Relaxed structures: Pnma YCrO3(001) on R-3m Sr3V2O8(01-12)

1 cell of YCrO3(001) on 1 of Sr3V2O8(01-12), with [100] along [2-1-10]; the film is strained by +0.9% and −1.1% in the plane and +0.1% along its normal. The learned potential PET-MAD placed the film on the substrate, for up to three pairs of terminations. DFT then relaxed up to 6 Å on each side of the interface, with the rest of the substrate held and the rest of the film rigid, and the same atoms of each slab alone.

The interface (14 Cr, 82 O, 15 Sr, 10 V and 14 Y atoms), relaxed in r2SCAN+rVV10:
135
Lattice="5.5787 0 0 0 7.4446 0 0 0 53.76" pbc="T T F"
O 2.36 3.59 6.682
Sr 0.087 2.87 7.328
O 2.171 6.241 7.451
V 2.671 4.713 7.907
O 4.346 4.606 8.456
O 4.302 1.287 8.722
O 1.396 1.446 8.841
Sr 0.252 6.611 9.034
O 1.559 4.33 9.198
V 2.868 1.159 9.655
O 2.737 7.092 10.434
Sr 0.032 2.867 10.678
O 2.99 2.358 10.878
O 5.512 5.378 11.219
Sr 2.805 4.876 11.465
O 0.037 0.682 11.693
V 0 6.603 12.419
O 1.395 3.368 13.077
O 4.183 3.368 13.077
Sr 2.789 1.174 13.238
O 1.395 6.424 13.398
O 4.183 6.424 13.398
V 0 3.189 14.057
O 0 1.658 14.792
Sr 2.789 4.953 14.997
O 0 4.414 15.257
O 2.789 0.024 15.575
Sr 0 6.93 15.834
O 2.789 2.78 16.04
V 2.789 1.248 16.775
O 1.394 5.458 17.433
O 4.185 5.458 17.433
Sr 0 3.264 17.594
O 1.394 1.07 17.754
O 4.185 1.07 17.754
V 2.789 5.28 18.413
O 2.789 3.748 19.148
Sr 0 7.043 19.353
O 2.789 6.504 19.612
O 0 2.114 19.931
Sr 2.789 1.576 20.19
O 0 4.87 20.395
V 0 3.339 21.13
O 1.395 0.104 21.789
O 4.183 0.104 21.789
Sr 2.789 5.354 21.949
O 1.395 3.16 22.11
O 4.183 3.16 22.11
V 0 7.37 22.768
O 0.057 5.832 23.464
Sr 2.78 1.647 23.743
O 0.003 1.142 23.988
O 2.734 4.13 24.275
Sr 0.028 3.664 24.483
O 3.041 6.877 24.642
V 2.861 5.386 25.44
O 1.584 1.774 26.241
Sr 5.447 7.345 26.229
O 4.24 2.294 26.34
O 4.3 5.108 26.291
O 1.427 5.347 26.363
V 2.924 1.77 27.304
Sr 0.22 3.782 27.802
O 3.401 0.232 27.86
O 2.366 2.747 28.649
O 4.977 5.412 29.437
O 4.992 2.284 29.456
O 0.918 0.137 29.829
Y 4.226 0.154 30.056
Cr 1.115 1.995 30.35
Y 3.627 3.837 30.387
Cr 1.021 5.794 30.438
O 1.382 3.896 30.824
O 2.888 1.613 31.301
O 2.871 6.123 31.273
O 0.156 1.669 31.996
O 0.141 6.059 32.059
O 4.19 3.856 32.463
Y 1.616 0.167 32.84
Cr 4.014 1.971 32.94
Cr 3.987 5.739 32.946
Y 0.823 3.854 33.046
O 3.793 0.134 33.502
O 2.325 2.383 33.944
O 2.32 5.32 33.946
O 5.104 2.382 34.557
O 5.089 5.329 34.564
O 1.009 0.132 34.987
Y 3.609 3.854 35.456
Cr 1.212 5.715 35.55
Y 4.395 0.132 35.645
Cr 1.212 1.993 35.55
O 1.416 3.854 36.114
O 2.9 1.589 36.556
O 2.9 6.119 36.554
O 0.111 1.589 37.161
O 0.111 6.12 37.162
O 4.206 3.854 37.603
Y 1.605 0.132 38.072
Cr 4.002 1.992 38.166
Cr 4.002 5.716 38.166
Y 0.819 3.854 38.261
O 3.798 0.132 38.73
O 2.315 2.397 39.171
O 2.314 5.311 39.171
O 5.103 2.397 39.778
O 5.104 5.311 39.777
O 1.009 0.132 40.219
Y 3.609 3.854 40.688
Cr 1.212 1.993 40.783
Cr 1.212 5.715 40.782
Y 4.395 0.132 40.878
O 1.416 3.854 41.346
O 2.9 1.589 41.788
O 2.9 6.119 41.787
O 0.107 1.571 42.38
O 0.107 6.137 42.381
O 4.218 3.855 42.853
Y 1.585 0.132 43.317
Cr 4.02 2.001 43.408
Cr 4.021 5.709 43.409
Y 0.823 3.853 43.552
O 3.786 0.132 43.958
O 2.302 2.331 44.32
O 2.302 5.375 44.321
O 5.158 2.362 45.029
O 5.159 5.346 45.028
O 0.917 0.133 45.842
Cr 1.417 2.018 46.001
Cr 1.415 5.691 45.999
Y 4.214 0.135 46.099
Y 3.694 3.856 46.074
O 1.342 3.854 46.497
O 3.093 1.82 46.891
O 3.091 5.889 46.886

The slab of R-3m Sr3V2O8(01-12) alone (40 O, 15 Sr and 10 V atoms), relaxed in r2SCAN+rVV10:
65
Lattice="5.5787 0 0 0 7.4446 0 0 0 35.84" pbc="T T F"
O 2.36 3.59 7.008
Sr 0.087 2.87 7.653
O 2.171 6.241 7.777
V 2.671 4.713 8.233
O 4.346 4.606 8.782
O 4.302 1.287 9.047
O 1.396 1.446 9.166
Sr 0.252 6.611 9.359
O 1.559 4.33 9.524
V 2.868 1.159 9.981
O 2.737 7.092 10.759
Sr 0.032 2.867 11.004
O 2.99 2.358 11.204
O 5.512 5.378 11.545
Sr 2.805 4.876 11.79
O 0.037 0.682 12.019
V 0 6.603 12.744
O 1.395 3.368 13.403
O 4.183 3.368 13.403
Sr 2.789 1.174 13.563
O 1.395 6.424 13.724
O 4.183 6.424 13.724
V 0 3.189 14.382
O 0 1.658 15.117
Sr 2.789 4.953 15.322
O 0 4.414 15.582
O 2.789 0.024 15.9
Sr 0 6.93 16.16
O 2.789 2.78 16.365
V 2.789 1.248 17.1
O 1.394 5.458 17.759
O 4.185 5.458 17.759
Sr 0 3.264 17.919
O 1.394 1.07 18.08
O 4.185 1.07 18.08
V 2.789 5.28 18.738
O 2.789 3.748 19.473
Sr 0 7.043 19.678
O 2.789 6.504 19.938
O 0 2.114 20.256
Sr 2.789 1.576 20.516
O 0 4.87 20.721
V 0 3.339 21.456
O 1.395 0.104 22.114
O 4.183 0.104 22.114
Sr 2.789 5.354 22.275
O 1.395 3.16 22.435
O 4.183 3.16 22.435
V 0 7.37 23.094
O 5.545 5.851 23.828
Sr 2.777 1.652 24.057
O 0.068 1.153 24.292
O 2.595 4.166 24.633
Sr 5.545 3.666 24.839
O 2.835 6.878 25.084
V 2.713 5.362 25.86
O 4.024 2.193 26.309
Sr 5.336 7.361 26.468
O 4.193 5.081 26.667
O 1.28 5.23 26.795
O 1.238 1.926 27.056
V 2.913 1.812 27.602
O 3.398 0.28 28.059
Sr 5.493 3.659 28.197
O 3.232 2.93 28.829

The strained slab of Pnma YCrO3(001) alone (14 Cr, 42 O and 14 Y atoms), relaxed in r2SCAN+rVV10:
70
Lattice="5.5787 0 0 0 7.4446 0 0 0 30.72" pbc="T T F"
O 4.801 2.074 6.702
O 4.801 5.429 6.702
O 0.897 0.029 7.119
Y 4.219 0.029 7.525
Y 3.655 3.752 7.487
Cr 0.907 1.859 7.577
Cr 0.907 5.644 7.576
O 1.334 3.751 7.851
O 2.738 1.512 8.538
O 2.738 5.991 8.538
O 0.025 1.541 9.218
O 0.026 5.962 9.218
O 4.127 3.752 9.594
Y 1.527 0.029 10.013
Cr 3.886 1.89 10.142
Cr 3.886 5.613 10.142
Y 0.756 3.752 10.191
O 3.702 0.029 10.686
O 2.224 2.302 11.143
O 2.224 5.201 11.143
O 5.008 2.293 11.741
O 5.008 5.21 11.741
O 0.91 0.029 12.179
Y 3.51 3.752 12.648
Cr 1.113 1.891 12.742
Cr 1.113 5.613 12.742
Y 4.296 0.03 12.837
O 1.317 3.751 13.306
O 2.8 1.487 13.748
O 2.801 6.016 13.747
O 0.012 1.486 14.353
O 0.011 6.017 14.354
O 4.106 3.752 14.795
Y 1.506 0.029 15.264
Cr 3.903 1.89 15.359
Cr 3.903 5.614 15.358
Y 0.72 3.752 15.454
O 3.699 0.029 15.922
O 2.216 2.295 16.363
O 2.215 5.209 16.363
O 5.004 2.294 16.97
O 5.005 5.209 16.969
O 0.91 0.029 17.411
Y 3.51 3.752 17.88
Cr 1.113 1.891 17.975
Cr 1.113 5.613 17.974
Y 4.296 0.03 18.07
O 1.317 3.751 18.538
O 2.8 1.487 18.98
O 2.801 6.016 18.979
O 0.008 1.468 19.573
O 0.008 6.034 19.573
O 4.119 3.752 20.045
Y 1.486 0.029 20.509
Cr 3.921 1.898 20.601
Cr 3.921 5.606 20.601
Y 0.723 3.751 20.744
O 3.687 0.029 21.15
O 2.203 2.229 21.512
O 2.203 5.272 21.513
O 5.059 2.259 22.221
O 5.06 5.243 22.22
O 0.818 0.031 23.034
Cr 1.318 1.916 23.193
Cr 1.316 5.589 23.191
Y 4.115 0.033 23.291
Y 3.595 3.753 23.266
O 1.243 3.752 23.689
O 2.994 1.718 24.083
O 2.992 5.787 24.078
